Relaxed surfaces of LaCoGe2 (Cmcm)

Miller indices refer to the conventional cell with roughly a = 4.4 Å, b = 16.9 Å, c = 4.2 Å. A slab's termination, or an adsorbate's site, needn't be the most stable one. Unless it was free, the lattice is the bulk crystal's, which may come from another functional.

A (131) slab (8 Co, 16 Ge and 8 La atoms), relaxed in r2SCAN:
32
Lattice="6.0217 0 0 1.3847 9.6484 0 0 0 25.2133" pbc="T T F"
Co 0.723 1.901 8.22
Ge 6.618 7.295 8.375
La 3.835 0.588 8.471
Ge 5.064 3.502 8.606
Ge 2.416 3.449 8.65
La 3.7 6.317 8.847
Ge 2.201 9.211 8.829
Co 0.731 5.088 9.186
Co 3.724 3.119 10.629
Ge 3.648 8.649 10.95
La 0.742 1.984 11.108
Ge 2.125 4.836 11.242
Ge 5.273 4.834 11.243
La 6.676 7.66 11.501
Ge 3.758 1.005 11.586
Co 3.664 6.522 11.995
Co 0.657 4.551 13.218
Ge 5.2 0.419 13.627
La 3.667 3.413 13.712
Ge 2.195 6.237 13.97
Ge 5.069 6.239 13.97
La 3.579 9.089 14.106
Ge 0.673 2.424 14.264
Co 6.619 7.954 14.585
Co 3.59 5.984 16.026
Ge 2.12 1.863 16.384
La 6.643 4.757 16.365
Ge 1.906 7.625 16.562
Ge 5.277 7.572 16.606
La 5.124 0.837 16.743
Ge 3.725 3.777 16.839
Co 3.598 9.174 16.995

A (110) slab (12 Co, 24 Ge and 12 La atoms), relaxed in r2SCAN:
48
Lattice="8.4333 0 0 -0.0214 8.7857 0 0 0 27.285" pbc="T T F"
La 1.137 1.922 8.036
La 5.353 1.922 8.036
Ge 3.286 4.174 8.213
Ge 7.503 4.174 8.213
Co 1.196 5.165 8.785
Co 5.413 5.165 8.785
Ge 1.108 7.586 9.022
Ge 5.324 7.586 9.022
Ge 3.221 0.166 9.708
Ge 7.437 0.166 9.708
Co 3.112 2.49 10.109
Co 7.328 2.49 10.109
Ge 1.032 3.576 10.614
Ge 5.249 3.576 10.614
La 3.185 5.93 11.028
La 7.402 5.93 11.028
La 1.09 0.723 12.045
La 5.307 0.723 12.045
Ge 3.175 3.061 12.582
Ge 7.392 3.061 12.582
Co 1.064 4.201 12.922
Co 5.281 4.201 12.922
Ge 1.074 6.485 13.388
Ge 5.291 6.485 13.388
Ge 3.17 7.902 13.897
Ge 7.387 7.902 13.897
Co 3.201 1.4 14.363
Co 7.418 1.4 14.363
Ge 1.09 2.54 14.703
Ge 5.307 2.54 14.703
La 3.176 4.878 15.24
La 7.392 4.878 15.24
La 1.06 8.456 16.257
La 5.276 8.456 16.257
Ge 3.233 2.025 16.671
Ge 7.45 2.025 16.671
Co 1.154 3.111 17.175
Co 5.371 3.111 17.175
Ge 1.045 5.435 17.577
Ge 5.262 5.435 17.577
Ge 3.137 6.8 18.263
Ge 7.353 6.8 18.263
Co 3.069 0.436 18.5
Co 7.286 0.436 18.5
Ge 0.98 1.426 19.072
Ge 5.196 1.426 19.072
La 3.129 3.679 19.249
La 7.346 3.679 19.249

A (001) slab (12 Co, 24 Ge and 12 La atoms), relaxed in r2SCAN:
48
Lattice="8.6439 0 0 2.1583 8.5165 0 0 0 26.1929" pbc="T T F"
Ge 4.213 4.26 7.702
Ge 8.535 4.26 7.702
Co 2.07 3.029 7.835
Co 6.392 3.029 7.835
Ge 2.084 0.577 7.857
Ge 6.406 0.577 7.857
La 2.073 6.602 7.87
La 6.395 6.602 7.87
La 4.251 1.823 9.889
La 8.573 1.823 9.889
Co 4.297 5.399 9.857
Co 8.619 5.399 9.857
Ge 4.245 7.757 9.947
Ge 8.567 7.757 9.947
Ge 2.118 4.252 9.952
Ge 6.44 4.252 9.952
Ge 2.098 0.721 12.048
Ge 6.42 0.721 12.048
Co 2.11 3.065 12.006
Co 6.432 3.065 12.006
Ge 4.267 4.264 12.064
Ge 8.589 4.264 12.064
La 2.092 6.621 12.057
La 6.414 6.621 12.057
La 4.25 1.867 14.136
La 8.572 1.867 14.136
Ge 2.076 4.224 14.129
Ge 6.398 4.224 14.129
Ge 4.244 7.767 14.145
Ge 8.566 7.767 14.145
Co 4.232 5.423 14.187
Co 8.554 5.423 14.187
Ge 2.098 0.731 16.246
Ge 6.42 0.731 16.246
Ge 4.224 4.236 16.241
Ge 8.546 4.236 16.241
Co 2.045 3.089 16.336
Co 6.367 3.089 16.336
La 2.091 6.665 16.304
La 6.413 6.665 16.304
La 4.269 1.886 18.323
La 8.591 1.886 18.323
Ge 4.258 7.911 18.336
Ge 8.58 7.911 18.336
Co 4.272 5.458 18.358
Co 8.594 5.458 18.358
Ge 2.129 4.228 18.49
Ge 6.451 4.228 18.49

A (130) slab (16 Co, 32 Ge and 16 La atoms), relaxed in r2SCAN:
64
Lattice="8.4333 0 0 4.1717 10.7015 0 0 0 29.1127" pbc="T T F"
Ge 5.189 10.254 8.154
Ge 9.406 10.254 8.154
Co 7.295 9.655 8.588
Co 11.512 9.655 8.588
Ge 5.298 3.806 8.858
Ge 9.514 3.806 8.858
La 5.283 7.129 8.925
La 9.499 7.129 8.925
La 3.191 1.506 9.842
La 7.408 1.506 9.842
Ge 3.186 4.858 9.861
Ge 7.403 4.858 9.861
Ge 7.383 8.791 10.619
Ge 11.6 8.791 10.62
Co 5.266 9.843 10.657
Co 9.483 9.843 10.657
Co 3.178 6.601 11.366
Co 7.394 6.601 11.366
Ge 5.291 7.594 12.041
Ge 9.508 7.594 12.041
Ge 1.096 0.899 12.239
Ge 5.313 0.899 12.239
La 5.296 4.362 12.223
La 9.513 4.362 12.223
Ge 3.194 2.145 13.138
Ge 7.411 2.146 13.138
La 7.399 9.475 13.581
La 11.616 9.475 13.58
Ge 3.184 6.213 13.76
Ge 7.401 6.213 13.76
Co 5.286 7.245 14.412
Co 9.503 7.245 14.412
Co 3.201 3.923 14.701
Co 7.417 3.923 14.701
Ge 5.303 4.955 15.353
Ge 9.519 4.955 15.353
La 1.087 1.694 15.532
La 5.304 1.693 15.532
Ge 5.292 9.023 15.974
Ge 9.509 9.023 15.974
La 3.191 6.806 16.89
La 7.407 6.806 16.89
Ge 7.39 10.269 16.874
Ge 11.607 10.269 16.874
Ge 3.195 3.574 17.072
Ge 7.412 3.574 17.072
Co 5.309 4.567 17.746
Co 9.526 4.567 17.746
Co 3.221 1.325 18.456
Co 7.437 1.325 18.456
Ge 1.104 2.377 18.493
Ge 5.32 2.377 18.493
Ge 5.301 6.31 19.252
Ge 9.517 6.31 19.252
La 5.296 9.662 19.271
La 9.512 9.662 19.271
La 3.204 4.039 20.188
La 7.421 4.039 20.188
Ge 3.189 7.362 20.255
Ge 7.406 7.362 20.255
Co 1.192 1.513 20.525
Co 5.408 1.513 20.525
Ge 3.297 0.914 20.959
Ge 7.514 0.914 20.959
